Crystal record: CsTlIBr (P4/mmm)

CsTlIBr was modelled from CsTlClBr (P4mm; itself a randomly generated crystal) by replacing Cl by I.

Method
PBE: plane-wave DFT (Quantum ESPRESSO), gave the structure
G0W0@LDA: many-body GW (ABINIT), at the PBE geometry
PET-MAD-S 1.6: machine-learned potential, relaxed for itself

Computing times, on virtual CPUs of a shared server
Method | k-points | One run
PBE (Quantum ESPRESSO) | 6×6×4 | 3.4 min on 1 CPU
r2SCAN (GPAW) | 6×6×4 | not given
HSE06 (PySCF) | 4×4×2 | not given
G0W0@LDA (ABINIT) | 3×3×2 | not given
PET-MAD-S 1.6 | n/a | under 1 s on 1 CPU
One run is the wall time to compute the 4-atom cell from scratch, at fixed geometry with those k-points, plus any analysis of its bands, orbitals and charges, which differs between methods.

A machine-learned potential finds that this structure, once disturbed, distorts and gains at least 28 meV per atom. The G0W0@LDA k-mesh misses a band edge, which was reached by a step of 0.45 eV along the PBE bands. Spin-orbit coupling is left out of the properties listed below, though the crystal holds I and Tl. The formation energy's elemental references include the Br2 molecule and the I2 molecule.

Structure
The crystal is tetragonal (P4/mmm). Its primitive cell in extended XYZ format, in Å:
4
Lattice="0 -5.2611 0 -5.2611 0 0 0 0 -7.1479" pbc="T T T"
I -2.631 -2.631 -3.633
Br 0 0 -0.059
Cs 0 0 -3.633
Tl -2.631 -2.631 -0.059

Properties
Method | Band gap (eV) | Formation energy (eV/atom) | Volume per atom (Å³) | Bulk modulus (GPa)
PBE | 2.83 | −1.274 | 49.46 | 11
G0W0@LDA | 4.39 | n/a | n/a | n/a
PET-MAD-S 1.6 | n/a | −1.443 | 47.80 | 13

In PBE the gap is direct; the valence edge is mainly I p, Tl s and Br p; the conduction edge is mainly Tl p. Local-orbital LDA in the program CP2K disagrees on the volume per atom, giving 43.30 Å³.

Stability
At 0 K, PBE finds it unstable, with imaginary vibration at the zone centre (down to 43i cm⁻¹).